Relaxed structures: P212121 As2O5(110) on P4/nbm BaAl2Te4(100)

2 cells of As2O5(110) on 3 of BaAl2Te4(100), with [001] along [010]; the film is strained by +4.3% and −1.3% in the plane and −0.4% along its normal. The learned potential PET-MAD placed the film on the substrate, for up to three pairs of terminations. DFT then relaxed up to 6 Å on each side of the interface, with the rest of the substrate held and the rest of the film rigid, and the same atoms of each slab alone.

The strained slab of P212121 As2O5(110) alone (80 As and 200 O atoms), relaxed in r2SCAN+rVV10:
280
Lattice="0 8.5429 0 -20.1527 0 0 0 0 33.6" pbc="T T F"
As -15.306 7.646 6.591
As -5.229 7.645 6.593
O -16.439 3.806 6.814
O -6.362 3.806 6.816
O -11.758 1.202 6.942
O -1.691 1.21 6.939
O -13.612 7.124 6.88
O -3.534 7.123 6.883
O -15.467 0.523 7.704
O -5.393 0.522 7.705
O -16.157 6.519 7.668
O -6.079 6.518 7.671
O -14.06 4.737 7.779
O -3.983 4.733 7.782
As -15.81 4.804 7.893
As -5.733 4.803 7.897
O -18.806 2.62 8.013
O -8.727 2.623 8.015
O -11.375 7.047 8.016
O -1.307 7.056 8.015
As -12.871 6.045 8.068
As -2.797 6.042 8.071
As -11.427 0.27 8.201
As -1.359 0.279 8.198
O -18.961 4.047 8.157
O -8.88 4.051 8.156
O -11.728 4.627 8.164
O -1.66 4.618 8.166
O -19.905 0.4 8.838
O -9.819 0.393 8.84
As -10.346 4.328 9.13
As -0.277 4.319 9.13
As -15.895 0.772 9.339
As -5.822 0.768 9.34
O -12.729 0.422 9.383
O -2.66 0.428 9.382
O -15.539 2.423 9.528
O -5.466 2.418 9.53
O -16.387 4.818 9.53
O -6.311 4.819 9.532
O -17.571 0.545 9.568
O -7.498 0.538 9.566
O -13.488 6.386 9.624
O -3.414 6.384 9.626
As -19.006 1.766 9.656
As -8.928 1.765 9.656
O -10.536 2.8 9.792
O -0.468 2.793 9.794
O -20.042 5.549 10.208
O -9.961 5.558 10.208
O -5.014 8.25 10.357
O -15.086 8.255 10.356
O -18.033 3 10.562
O -7.959 3.002 10.562
As -13.22 7.835 10.677
As -3.146 7.837 10.674
As -16.315 3.52 10.791
As -6.24 3.519 10.791
O -14.504 4.101 11.022
O -4.429 4.101 11.022
O -11.507 7.414 11.032
O -1.435 7.411 11.033
O -19.704 1.174 11.201
O -9.627 1.173 11.2
O -12.039 4.809 11.679
O -1.965 4.811 11.677
O -13.185 0.7 11.799
O -3.109 0.7 11.799
As -10.692 6.067 11.872
As -0.616 6.066 11.873
O -16.921 4.806 11.974
O -6.845 4.806 11.974
O -13.954 6.802 12.012
O -3.879 6.803 12.008
O -19.211 7.051 12.006
O -9.134 7.052 12.004
O -15.946 2.275 12.063
O -5.869 2.275 12.064
As -13.687 5.109 12.077
As -3.613 5.11 12.076
As -19.209 0.161 12.43
As -9.132 0.161 12.429
O -19.79 4.64 12.638
O -9.714 4.64 12.638
O -17.607 0.458 12.784
O -7.53 0.458 12.784
As -18.172 4.507 13.102
As -8.096 4.507 13.102
As -13.649 0.786 13.42
As -3.573 0.786 13.42
O -10.42 0.506 13.493
O -0.344 0.506 13.493
O -11.357 6.505 13.467
O -1.28 6.505 13.467
O -13.271 2.448 13.581
O -3.195 2.448 13.581
O -18.15 2.868 13.561
O -8.073 2.868 13.561
As -16.623 1.808 13.652
As -6.547 1.808 13.652
O -14.218 4.885 13.659
O -4.142 4.885 13.659
O -15.293 0.487 13.805
O -5.216 0.487 13.805
O -17.65 5.528 14.349
O -7.574 5.528 14.349
O -12.816 8.348 14.506
O -2.74 8.348 14.506
O -15.719 3.016 14.634
O -5.643 3.016 14.634
As -10.991 7.782 14.685
As -0.915 7.782 14.685
As -13.998 3.521 14.869
As -3.921 3.521 14.869
O -12.209 4.11 15.011
O -2.133 4.11 15.011
O -19.328 7.345 14.959
O -9.252 7.345 14.959
O -17.444 1.218 15.168
O -7.368 1.218 15.168
O -19.809 4.814 15.702
O -9.733 4.814 15.702
O -10.847 0.644 15.855
O -0.77 0.644 15.855
As -18.465 6.079 15.902
As -8.389 6.079 15.902
O -14.575 4.818 16.044
O -4.499 4.818 16.044
O -11.669 6.743 16.011
O -1.593 6.743 16.011
O -16.958 7.134 16.011
O -6.882 7.134 16.011
O -13.621 2.285 16.121
O -3.544 2.285 16.121
As -11.373 5.068 16.116
As -1.296 5.068 16.116
As -16.907 0.239 16.429
As -6.831 0.239 16.429
O -17.471 4.64 16.689
O -7.395 4.64 16.689
O -15.288 0.458 16.835
O -5.211 0.458 16.835
As -15.853 4.507 17.153
As -5.777 4.507 17.153
O -18.177 0.506 17.544
O -8.101 0.506 17.544
As -11.33 0.786 17.471
As -1.253 0.786 17.471
O -19.114 6.505 17.518
O -9.037 6.505 17.518
O -10.952 2.448 17.632
O -0.876 2.448 17.632
O -15.83 2.868 17.612
O -5.754 2.868 17.612
As -14.304 1.808 17.703
As -4.228 1.808 17.703
O -11.899 4.885 17.71
O -1.823 4.885 17.71
O -12.973 0.487 17.856
O -2.897 0.487 17.856
O -15.331 5.528 18.4
O -5.254 5.528 18.4
O -10.497 8.348 18.557
O -0.421 8.348 18.557
O -13.4 3.016 18.685
O -3.323 3.016 18.685
As -18.748 7.782 18.736
As -8.672 7.782 18.736
As -11.679 3.521 18.92
As -1.602 3.521 18.92
O -17.009 7.345 19.01
O -6.933 7.345 19.01
O -19.966 4.11 19.062
O -9.89 4.11 19.062
O -15.125 1.218 19.22
O -5.048 1.218 19.22
O -17.49 4.814 19.754
O -7.413 4.814 19.754
O -18.604 0.644 19.906
O -8.527 0.644 19.906
As -16.146 6.079 19.953
As -6.07 6.079 19.953
O -12.256 4.818 20.096
O -2.179 4.818 20.096
O -19.427 6.743 20.062
O -9.35 6.743 20.062
O -14.639 7.134 20.062
O -4.562 7.134 20.062
O -11.302 2.285 20.172
O -1.225 2.285 20.172
As -19.13 5.068 20.167
As -9.053 5.068 20.167
As -14.588 0.239 20.48
As -4.512 0.239 20.48
O -15.152 4.64 20.74
O -5.075 4.64 20.74
O -12.968 0.458 20.886
O -2.892 0.458 20.886
As -13.534 4.507 21.204
As -3.457 4.507 21.204
As -19.083 0.845 21.509
As -9.006 0.845 21.509
O -15.839 0.537 21.613
O -5.763 0.537 21.613
O -18.79 2.533 21.608
O -8.713 2.533 21.608
O -16.765 6.515 21.579
O -6.689 6.515 21.579
As -11.992 1.843 21.746
As -1.915 1.843 21.746
O -13.512 2.861 21.657
O -3.435 2.861 21.657
O -19.58 4.971 21.791
O -9.504 4.971 21.791
O -10.653 0.568 21.936
O -0.577 0.568 21.936
O -13.068 5.567 22.393
O -2.991 5.567 22.393
O -18.256 8.363 22.544
O -8.18 8.363 22.544
O -11.152 3.148 22.632
O -1.076 3.148 22.632
As -16.444 7.81 22.811
As -6.368 7.81 22.811
As -19.514 3.576 22.94
As -9.437 3.576 22.94
O -14.721 7.342 23.111
O -4.645 7.342 23.111
O -17.649 4.015 23.246
O -7.572 4.015 23.246
O -12.734 1.297 23.399
O -2.658 1.297 23.399
O -12.12 7.113 23.838
O -2.044 7.113 23.838
O -19.219 2.138 24.007
O -9.143 2.138 24.007
As -13.736 6.101 23.984
As -3.66 6.101 23.984
O -16.41 0.596 24.054
O -6.334 0.596 24.054
O -15.161 4.857 24.064
O -5.084 4.857 24.064
O -17.206 6.725 24.095
O -7.13 6.725 24.095
O -19.997 4.73 24.23
O -9.921 4.73 24.23
As -16.846 5.076 24.277
As -6.77 5.076 24.277
As -12.304 0.101 24.494
As -2.228 0.101 24.494
O -12.83 4.704 24.746
O -2.754 4.704 24.746
O -10.901 0.387 25.427
O -0.824 0.387 25.427
As -11.227 4.577 25.41
As -1.151 4.577 25.41
O -13.762 8.362 25.476
O -3.686 8.362 25.476
As -19.85 1.819 25.56
As -9.774 1.819 25.56
O -11.276 2.813 25.619
O -1.2 2.813 25.619
O -13.903 6.933 25.642
O -3.826 6.933 25.642
As -16.922 0.584 25.705
As -6.845 0.584 25.705
O -18.67 0.515 25.867
O -8.593 0.515 25.867
O -16.603 2.305 25.9
O -6.526 2.305 25.9
O -17.293 4.831 25.904
O -7.216 4.831 25.904
O -10.907 5.508 26.675
O -0.831 5.508 26.675
O -19.131 2.909 26.756
O -9.054 2.909 26.756
O -16.266 8.151 26.79
O -6.19 8.151 26.79
As -17.422 3.413 27.024
As -7.346 3.413 27.024
